Relaxed point defects in BaMoO4 (I41/a)

Each is one defect in a periodic cell, named by the atoms that it adds and removes. Nearby atoms may have rearranged, and its site needn't be the most stable one. Unless it was free, the lattice is the bulk crystal's, which may come from another functional.

One interstitial Br atom (Ba10BrMo10O40, charge -1), loosely relaxed in r2SCAN:
61
Lattice="8.4245 2.8082 -6.3792 -2.8082 8.4245 -6.3792 8.4245 2.8082 6.3792" pbc="T T T"
O 7.889 11.119 -10.005
O 6.322 8.567 -8.891
Br 10.964 11.995 -8.121
Ba 8.538 7.059 -7.949
Mo 5.637 9.879 -7.931
O 9.92 9.287 -7.131
O 6.944 4.998 -6.953
O 4.271 9.247 -7.004
O 6.892 10.536 -6.872
O 4.426 6.469 -5.896
O 1.181 7.671 -5.82
O 9.985 6.343 -5.741
O 7.102 7.646 -5.718
O 12.448 13.337 -5.698
O 9.705 12.222 -5.428
Ba 8.377 4.239 -4.796
Mo 5.66 7.138 -4.82
Ba 2.75 9.822 -4.788
Ba 8.459 9.875 -4.772
Ba 2.916 4.348 -4.685
Mo -0.068 7.021 -4.748
Mo 11.225 7 -4.662
Mo 11.175 12.751 -4.617
O 0.485 5.539 -3.96
O 5.103 8.6 -4.003
O 11.817 5.677 -3.654
O 6.123 5.841 -3.702
O 10.487 8.312 -3.719
O 6.341 11.38 -3.663
O 11.881 11.373 -3.741
O 5.069 2.874 -3.599
O 2.859 6.892 -3.495
O 2.029 2.531 -2.683
O 7.857 2.792 -2.552
O 8.935 5.778 -2.643
O 7.746 8.464 -2.476
O 13.321 8.525 -2.543
O 9.106 11.292 -2.515
O 3.235 4.765 -1.992
Mo 2.982 6.507 -1.768
Mo 2.769 1.379 -1.58
Mo 8.445 7.11 -1.578
Mo 14.062 7.203 -1.619
Ba 5.581 9.85 -1.59
Ba 11.212 9.882 -1.568
Ba 5.751 4.298 -1.41
Ba 10.91 4.405 -1.41
O 4.509 7.036 -0.998
O 12.786 6.449 -0.653
O 9.87 7.643 -0.679
O 1.467 0.743 -0.554
O 4.064 2.116 -0.616
O 7.257 6.463 -0.458
O 7.169 3.558 0.743
O 6.919 9.348 0.712
O 9.653 5.022 0.81
O 4.194 4.832 0.853
Ba 5.608 7.095 1.625
Mo 8.399 4.273 1.799
O 7.646 5.578 2.733
O 6.366 3.252 3.64

One interstitial Br atom (Ba10BrMo10O40, charge +1), loosely relaxed in r2SCAN:
61
Lattice="8.4245 2.8082 -6.3792 -2.8082 8.4245 -6.3792 8.4245 2.8082 6.3792" pbc="T T T"
O 7.795 11.202 -10.087
O 6.26 8.451 -8.917
Ba 8.384 6.933 -7.962
Mo 5.613 9.797 -7.97
O 6.92 4.825 -6.961
O 9.986 9.076 -7.015
O 4.286 9.163 -6.981
O 6.915 10.508 -6.998
O 4.338 6.214 -5.891
O 9.861 6.38 -5.783
O 6.875 7.673 -5.804
O 12.388 13.341 -5.785
O 9.771 11.938 -5.739
O 1.529 7.691 -5.591
Br 14.295 12.503 -5.354
O -0.816 6.132 -5.193
Mo 5.558 6.966 -4.862
Ba 2.79 9.98 -4.87
Ba 2.82 4.183 -4.788
Ba 8.45 4.349 -4.763
Mo 11.207 6.997 -4.815
Ba 8.439 9.731 -4.841
Mo 11.081 12.576 -4.763
Mo 0.471 7.157 -4.301
O 6.335 11.336 -3.958
O 4.782 8.255 -3.919
O 11.795 11.259 -3.857
O 6.259 5.704 -3.84
O 11.812 5.677 -3.812
O 10.616 8.338 -3.832
O 4.819 2.596 -3.716
O 1.081 5.757 -3.378
O 1.868 8.161 -2.875
O 2.071 2.678 -2.676
O 9.067 11.289 -2.654
O 7.751 2.645 -2.626
O 3.632 5.669 -2.58
O 7.725 8.344 -2.581
O 9.023 5.726 -2.527
O 13.292 8.266 -2.484
Ba 5.534 9.844 -1.959
Mo 2.722 6.944 -1.772
Mo 2.77 1.382 -1.69
Ba 5.656 4.179 -1.647
Ba 11.177 4.264 -1.571
Mo 8.383 7.058 -1.553
Ba 11.186 9.844 -1.584
Mo 14.009 6.969 -1.524
O 3.889 7.834 -0.829
O 1.461 0.726 -0.711
O 4.059 2.049 -0.67
O 7.049 6.44 -0.564
O 9.716 7.733 -0.611
O 12.759 6.228 -0.518
O 9.676 5.013 0.523
O 7.109 3.62 0.552
O 4.133 4.764 0.572
Mo 8.435 4.261 1.525
Ba 5.529 6.735 1.664
O 7.738 5.49 2.59
O 6.224 2.903 3.779

One interstitial Br atom (Ba10BrMo10O40, charge +3), loosely relaxed in r2SCAN:
61
Lattice="8.4245 2.8082 -6.3792 -2.8082 8.4245 -6.3792 8.4245 2.8082 6.3792" pbc="T T T"
O 7.771 11.131 -10.111
O 6.27 8.446 -8.919
Ba 8.44 7.009 -7.95
Mo 5.645 9.773 -7.935
O 6.941 4.806 -6.959
O 6.995 10.427 -6.998
O 4.387 9.144 -6.867
O 4.478 6.125 -5.852
O 10.006 11.658 -5.779
O 1.356 7.746 -5.717
O 6.837 7.728 -5.725
Br 11.077 9.428 -5.723
O 12.493 13.174 -5.728
O 9.683 6.357 -5.54
O 11.944 7.939 -5.247
Ba 2.665 4.071 -4.889
Ba 8.39 3.977 -4.774
Mo 5.641 6.872 -4.8
Ba 2.779 9.986 -4.831
Mo 0.044 7.051 -4.748
Mo 11.199 12.523 -4.74
Ba 8.1 9.925 -4.615
Mo 10.607 6.783 -4.132
O 4.857 2.58 -3.798
O 0.682 5.711 -3.787
O 6.478 5.669 -3.839
O 11.909 11.209 -3.78
O 6.072 11.334 -3.818
O 11.923 5.72 -3.706
O 4.706 8.107 -3.713
O 10.108 8.298 -3.324
O 3.731 5.645 -3.046
O 9.377 5.859 -2.817
O 2.156 8.311 -2.766
O 9.053 11.362 -2.567
O 7.719 2.638 -2.533
O 2.156 2.777 -2.547
O 7.463 8.308 -2.536
O 13.358 8.33 -2.524
Mo 3.497 7.254 -2.384
Ba 5.618 4.146 -1.67
Mo 8.436 7.096 -1.712
Mo 2.854 1.479 -1.576
Ba 11.342 4.061 -1.552
Mo 14 7.005 -1.546
Ba 11.269 9.905 -1.486
Ba 5.667 10.095 -1.501
O 2.198 6.28 -0.986
O 4.509 7.649 -1.016
O 7.308 6.194 -0.752
O 4.189 2.157 -0.632
O 12.706 6.25 -0.58
O 9.561 7.818 -0.599
O 1.57 0.864 -0.532
O 9.721 4.729 0.541
O 6.947 3.72 0.616
O 7.128 9.238 0.643
Mo 8.348 4.258 1.547
Ba 5.806 7.045 1.615
O 7.876 5.649 2.525
O 6.245 2.918 3.815

One interstitial Br atom (Ba10BrMo10O40, atomic moments summing to 0.8 μB), loosely relaxed in r2SCAN:
61
Lattice="8.4245 2.8082 -6.3792 -2.8082 8.4245 -6.3792 8.4245 2.8082 6.3792" pbc="T T T"
O 7.671 11.016 -10.1
O 6.333 8.561 -9.084
Mo 5.557 9.847 -8.148
Ba 8.43 7.057 -8.015
O 9.713 9.392 -7.291
O 4.332 9.132 -7.089
O 6.811 10.561 -7.131
O 6.987 4.87 -6.957
O 6.938 7.667 -5.851
O 4.302 6.371 -5.75
O 10.011 6.381 -5.822
O 1.26 7.767 -5.759
O 12.526 13.379 -5.796
O 9.981 11.963 -5.642
Ba 2.947 9.878 -4.911
Ba 8.012 9.976 -4.873
Ba 2.78 4.218 -4.807
Ba 8.48 4.221 -4.786
Mo -0.027 7.016 -4.796
Mo 5.658 7.019 -4.816
Mo 11.37 6.595 -4.72
Br 10.938 9.256 -4.653
Mo 11.258 12.77 -4.713
O 11.737 5.009 -4.075
O 4.906 2.881 -3.828
O 0.7 5.713 -3.847
O 6.337 5.733 -3.817
O 5.074 8.381 -3.845
O 6.114 11.393 -3.692
O 12.023 11.649 -3.588
O 10.874 7.399 -3.132
O 7.651 2.758 -2.688
O 7.883 8.282 -2.719
O 2.292 8.458 -2.74
O 9.021 11.298 -2.657
O 2.064 2.675 -2.633
O 3.448 5.711 -2.633
O 13.466 8.492 -2.463
O 9.06 5.543 -2.443
Mo 2.776 1.378 -1.655
Mo 2.763 7.082 -1.742
Ba 11.31 4.134 -1.564
Ba 5.61 4.265 -1.616
Mo 8.436 6.995 -1.631
Mo 14.056 7.097 -1.56
Ba 5.565 9.811 -1.561
Ba 11.177 9.836 -1.532
O 4.129 2.045 -0.735
O 7.037 6.454 -0.692
O 1.508 0.713 -0.612
O 12.724 6.396 -0.619
O 4.042 7.634 -0.642
O 9.646 7.686 -0.541
O 7.204 3.62 0.523
O 7.098 9.163 0.573
O 9.837 4.789 0.689
O 4.44 4.353 0.914
Mo 8.416 4.283 1.61
Ba 5.644 7.048 1.577
O 7.747 5.657 2.497
O 6.206 3.019 3.728

One interstitial Br atom (Ba10BrMo10O40, charge +2, atomic moments summing to 0.8 μB), loosely relaxed in r2SCAN:
61
Lattice="8.4245 2.8082 -6.3792 -2.8082 8.4245 -6.3792 8.4245 2.8082 6.3792" pbc="T T T"
O 7.774 11.245 -10.119
O 6.226 8.448 -8.969
Ba 8.341 6.937 -7.961
Mo 5.613 9.793 -7.984
O 6.912 4.849 -6.961
O 10.001 9.056 -7.007
O 4.287 9.181 -6.985
O 6.943 10.487 -7.041
O 4.276 6.244 -5.865
O 12.519 13.324 -5.853
O 9.825 6.366 -5.796
O 6.811 7.71 -5.801
O 9.857 11.89 -5.84
O 1.515 7.768 -5.617
O -0.765 6.198 -5.169
Br 14.403 12.438 -5.189
Ba 2.848 10.079 -4.892
Mo 11.142 12.595 -4.877
Ba 2.803 4.167 -4.788
Ba 8.398 4.373 -4.771
Mo 5.506 6.997 -4.848
Mo 11.187 6.97 -4.846
Ba 8.422 9.754 -4.838
Mo 0.633 7.334 -4.187
O 4.72 8.26 -3.868
O 10.65 8.354 -3.893
O 6.266 11.286 -3.944
O 11.868 11.317 -3.921
O 4.868 2.608 -3.836
O 6.212 5.731 -3.837
O 11.793 5.663 -3.826
O 0.991 5.748 -3.455
O 1.865 8.175 -2.841
O 2.039 2.63 -2.647
O 7.762 2.645 -2.638
O 7.733 8.37 -2.595
O 9.051 11.279 -2.639
O 3.582 5.655 -2.548
O 8.987 5.728 -2.529
O 13.255 8.215 -2.463
Ba 5.555 9.821 -1.89
Mo 2.737 1.343 -1.652
Ba 5.662 4.148 -1.689
Mo 2.758 6.939 -1.702
Ba 11.129 4.32 -1.561
Mo 8.368 7.076 -1.564
Ba 11.194 9.852 -1.62
Mo 14.016 6.945 -1.503
O 1.443 0.642 -0.658
O 4.039 2.028 -0.669
O 3.943 7.773 -0.744
O 7.023 6.491 -0.571
O 9.712 7.731 -0.621
O 12.811 6.176 -0.458
O 7.124 3.678 0.525
O 4.118 4.691 0.518
O 9.717 4.979 0.584
Mo 8.437 4.255 1.555
Ba 5.482 6.62 1.651
O 7.726 5.485 2.608
O 6.245 2.886 3.801
